Relaxed structures: C2/m TaAs2(100) on F-43m CuI(110)

6 cells of TaAs2(100) on 6 of CuI(110), with [011] along [1-10]; the film is strained by −0.2% and −4.2% in the plane and +1.6% along its normal. The learned potential PET-MAD placed the film on the substrate, for up to three pairs of terminations. DFT then relaxed up to 6 Å on each side of the interface, with the rest of the substrate held and the rest of the film rigid, and the same atoms of each slab alone.

The interface (72 As, 54 Cu, 54 I and 36 Ta atoms), relaxed in r2SCAN+rVV10:
216
Lattice="8.4643 0 0 0 17.9554 0 0 0 43.2" pbc="T T F"
I 2.1 1.431 6.671
I 6.332 1.431 6.671
I 2.1 7.417 6.671
I 6.332 7.417 6.671
I 2.1 13.402 6.671
I 6.332 13.402 6.671
Cu 4.214 0.667 7.862
Cu 8.446 0.667 7.862
Cu 4.214 6.653 7.862
Cu 8.446 6.653 7.862
Cu 4.214 12.638 7.862
Cu 8.446 12.638 7.862
Cu 2.138 2.717 8.853
Cu 6.37 2.717 8.853
Cu 2.138 8.703 8.853
Cu 6.37 8.703 8.853
Cu 2.138 14.688 8.853
Cu 6.37 14.688 8.853
I 0.013 4.346 8.985
I 4.246 4.346 8.985
I 0.013 10.332 8.985
I 4.246 10.332 8.985
I 0.013 16.317 8.985
I 4.246 16.317 8.985
Cu 0.006 5.941 10.986
Cu 4.238 5.941 10.986
Cu 0.006 11.926 10.986
Cu 4.238 11.926 10.986
Cu 0.006 17.911 10.986
Cu 4.238 17.911 10.986
I 2.12 1.448 11.108
I 6.353 1.448 11.108
I 2.12 7.433 11.108
I 6.353 7.433 11.108
I 2.12 13.419 11.108
I 6.353 13.419 11.108
Cu 2.116 2.993 13.182
Cu 6.348 2.993 13.182
I 0 4.489 13.182
I 4.232 4.489 13.182
Cu 2.116 8.978 13.182
Cu 6.348 8.978 13.182
I 0 10.474 13.182
I 4.232 10.474 13.182
Cu 2.116 14.963 13.182
Cu 6.348 14.963 13.182
I 0 16.459 13.182
I 4.232 16.459 13.182
Cu 0 0 15.299
Cu 4.232 0 15.299
I 2.116 1.496 15.299
I 6.348 1.496 15.299
Cu 0 5.985 15.299
Cu 4.232 5.985 15.299
I 2.116 7.481 15.299
I 6.348 7.481 15.299
Cu 0 11.97 15.299
Cu 4.232 11.97 15.299
I 2.116 13.467 15.299
I 6.348 13.467 15.299
Cu 2.116 2.993 17.415
Cu 6.348 2.993 17.415
I 0 4.489 17.415
I 4.232 4.489 17.415
Cu 2.116 8.978 17.415
Cu 6.348 8.978 17.415
I 0 10.474 17.415
I 4.232 10.474 17.415
Cu 2.116 14.963 17.415
Cu 6.348 14.963 17.415
I 0 16.459 17.415
I 4.232 16.459 17.415
I 6.31 7.414 19.439
Cu 0.033 0.033 19.516
Cu 4.285 0.021 19.515
I 2.166 1.494 19.452
I 2.102 13.446 19.481
I 6.354 13.38 19.468
I 6.395 1.554 19.587
Cu 4.173 5.948 19.597
Cu -0.001 5.973 19.555
I 2.089 7.526 19.578
Cu 0.031 11.903 19.585
Cu 4.192 11.924 19.576
Cu 6.559 15.248 21.123
Cu 6.537 3.319 21.451
Cu 6.045 8.973 21.458
Cu 1.837 9.295 21.468
Cu 2.242 2.972 21.572
Cu 2.257 14.992 21.571
I 4.391 16.433 21.562
I 0.264 4.59 21.734
I 4.05 10.55 21.739
I 8.091 10.527 21.747
I 0.149 16.57 21.674
I 4.321 4.537 21.817
I 2.834 1.166 23.262
I 1.319 13.376 23.341
I 6.532 7.303 23.355
I 2.097 7.903 23.836
I 7.472 1.887 23.887
I 5.048 13.818 23.885
Cu 0.879 17.532 24.188
Cu 4.348 5.139 24.466
Cu 8.177 5.358 24.501
Cu 7.33 11.063 24.459
Cu 2.66 11.342 24.53
Cu 5.351 17.213 24.592
As 2.8 3.866 25.76
As 5.721 9.858 25.757
As 0.091 15.867 25.76
As 6.207 4.413 25.927
As 0.663 10.38 25.947
As 7.315 12.941 25.945
As 1.467 1.033 26.047
As 4.386 6.986 25.981
As 3.447 16.325 25.963
As 4.899 1.226 26.136
Ta 7.379 0.197 26.212
Ta 0.294 3.337 26.219
Ta 1.804 6.197 26.194
As 7.834 7.21 26.209
Ta 3.201 9.3 26.201
Ta 4.705 12.182 26.203
As 2.269 13.2 26.238
Ta 6.056 15.231 26.213
As 6.996 2.249 27.835
Ta 4.582 3.272 27.764
As 1.417 8.264 27.832
Ta 7.448 9.272 27.777
As 4.254 14.263 27.846
Ta 1.81 15.259 27.799
Ta 3.182 0.267 27.859
As 0.009 5.243 27.908
Ta 6.046 6.252 27.872
As 2.883 11.22 27.9
Ta 0.452 12.234 27.879
As 5.59 17.189 27.867
As 3.455 5.611 28.245
As 2 2.62 28.302
As 4.869 8.603 28.291
As 6.316 11.598 28.259
As 7.702 14.572 28.283
As 0.598 17.568 28.255
As 4.328 1.601 29.863
As 5.734 4.578 29.872
As 7.163 7.596 29.877
As 0.109 10.571 29.885
As 1.526 13.588 29.891
As 2.913 16.556 29.884
As 7.766 1.962 30.207
As 0.746 4.963 30.24
As 2.133 7.951 30.206
As 3.579 10.95 30.239
As 4.964 13.933 30.216
As 6.371 16.928 30.229
Ta 1.734 0.934 30.393
Ta 3.158 3.928 30.39
Ta 4.558 6.919 30.384
Ta 5.989 9.918 30.391
Ta 7.39 12.906 30.385
Ta 0.329 15.901 30.39
Ta 5.978 0.955 31.906
Ta 7.389 3.948 31.906
Ta 0.335 6.94 31.906
Ta 1.746 9.933 31.906
Ta 3.157 12.925 31.906
Ta 4.567 15.918 31.906
As 1.35 2.919 32.041
As 2.761 5.912 32.041
As 4.172 8.904 32.041
As 5.582 11.897 32.041
As 6.993 14.889 32.041
As 8.404 17.882 32.041
As 3.393 0.285 32.473
As 4.803 3.278 32.473
As 6.214 6.27 32.473
As 7.625 9.263 32.473
As 0.571 12.255 32.473
As 1.982 15.248 32.473
As 7.121 2.264 33.955
As 0.067 5.256 33.955
As 1.478 8.249 33.955
As 2.889 11.242 33.955
As 4.3 14.234 33.955
As 5.71 17.227 33.955
As 2.115 2.581 34.351
As 3.526 5.573 34.351
As 4.936 8.566 34.351
As 6.347 11.559 34.351
As 7.758 14.551 34.351
As 0.704 17.544 34.351
Ta 4.547 1.595 34.56
Ta 5.957 4.588 34.56
Ta 7.368 7.58 34.56
Ta 0.315 10.573 34.56
Ta 1.725 13.565 34.56
Ta 3.136 16.558 34.56
Ta 0.259 1.608 35.904
Ta 1.669 4.601 35.904
Ta 3.08 7.593 35.904
Ta 4.491 10.586 35.904
Ta 5.901 13.578 35.904
Ta 7.312 16.571 35.904
As 2.721 0.65 36.254
As 4.132 3.643 36.254
As 5.543 6.635 36.254
As 6.954 9.628 36.254
As 8.364 12.62 36.254
As 1.311 15.613 36.254
As 6.335 0.873 36.554
As 7.746 3.866 36.554
As 0.692 6.858 36.554
As 2.103 9.851 36.554
As 3.514 12.844 36.554
As 4.924 15.836 36.554

The strained slab of C2/m TaAs2(100) alone (72 As and 36 Ta atoms), relaxed in r2SCAN+rVV10:
108
Lattice="8.4643 0 0 0 17.9554 0 0 0 24" pbc="T T F"
As 1.344 1.065 6.467
As 2.755 4.057 6.467
As 4.166 7.05 6.467
As 5.577 10.042 6.468
As 6.987 13.035 6.466
As 8.398 16.027 6.467
As 5.022 1.283 6.848
As 6.433 4.275 6.848
As 7.844 7.268 6.848
As 0.79 10.26 6.848
As 2.201 13.253 6.848
As 3.612 16.245 6.848
Ta 7.488 0.298 7.272
Ta 0.434 3.291 7.272
Ta 1.845 6.283 7.272
Ta 3.256 9.276 7.272
Ta 4.666 12.268 7.272
Ta 6.077 15.261 7.272
Ta 3.205 0.325 8.605
Ta 4.616 3.317 8.605
Ta 6.027 6.31 8.605
Ta 7.437 9.302 8.605
Ta 0.384 12.295 8.605
Ta 1.794 15.287 8.605
As 7.017 2.318 8.814
As 8.428 5.311 8.814
As 1.375 8.303 8.814
As 2.785 11.296 8.813
As 4.196 14.289 8.813
As 5.607 17.281 8.813
As 2.076 2.644 9.184
As 3.486 5.636 9.184
As 4.897 8.629 9.184
As 6.308 11.621 9.184
As 7.719 14.614 9.184
As 0.665 17.607 9.184
As 4.377 1.627 10.687
As 5.788 4.619 10.687
As 7.199 7.612 10.687
As 0.145 10.604 10.687
As 1.556 13.597 10.687
As 2.966 16.59 10.687
As 7.829 1.989 11.123
As 0.775 4.982 11.123
As 2.186 7.974 11.123
As 3.596 10.967 11.123
As 5.007 13.96 11.123
As 6.418 16.952 11.123
Ta 1.798 0.957 11.249
Ta 3.208 3.95 11.249
Ta 4.619 6.942 11.249
Ta 6.03 9.935 11.249
Ta 7.441 12.928 11.249
Ta 0.387 15.92 11.249
Ta 6.013 0.985 12.774
Ta 7.424 3.978 12.774
Ta 0.37 6.971 12.774
Ta 1.781 9.963 12.774
Ta 3.192 12.956 12.774
Ta 4.602 15.948 12.774
As 1.385 2.949 12.909
As 2.796 5.942 12.909
As 4.206 8.934 12.909
As 5.617 11.927 12.909
As 7.028 14.92 12.909
As 8.438 17.912 12.909
As 3.427 0.316 13.341
As 4.838 3.308 13.341
As 6.249 6.301 13.341
As 7.66 9.293 13.341
As 0.606 12.286 13.341
As 2.017 15.278 13.341
As 7.156 2.294 14.823
As 0.102 5.287 14.823
As 1.513 8.28 14.823
As 2.924 11.272 14.823
As 4.334 14.265 14.823
As 5.745 17.257 14.823
As 2.15 2.611 15.219
As 3.561 5.604 15.219
As 4.971 8.596 15.219
As 6.382 11.589 15.219
As 7.793 14.582 15.219
As 0.739 17.574 15.219
Ta 4.582 1.625 15.428
Ta 5.992 4.618 15.428
Ta 7.403 7.611 15.428
Ta 0.349 10.603 15.428
Ta 1.76 13.596 15.428
Ta 3.171 16.588 15.428
Ta 0.293 1.639 16.772
Ta 1.704 4.631 16.772
Ta 3.115 7.624 16.772
Ta 4.526 10.616 16.772
Ta 5.936 13.609 16.772
Ta 7.347 16.601 16.772
As 2.756 0.68 17.122
As 4.167 3.673 17.122
As 5.578 6.666 17.122
As 6.988 9.658 17.122
As 8.399 12.651 17.122
As 1.346 15.643 17.122
As 6.37 0.904 17.422
As 7.78 3.896 17.422
As 0.727 6.889 17.422
As 2.138 9.881 17.422
As 3.548 12.874 17.422
As 4.959 15.866 17.422
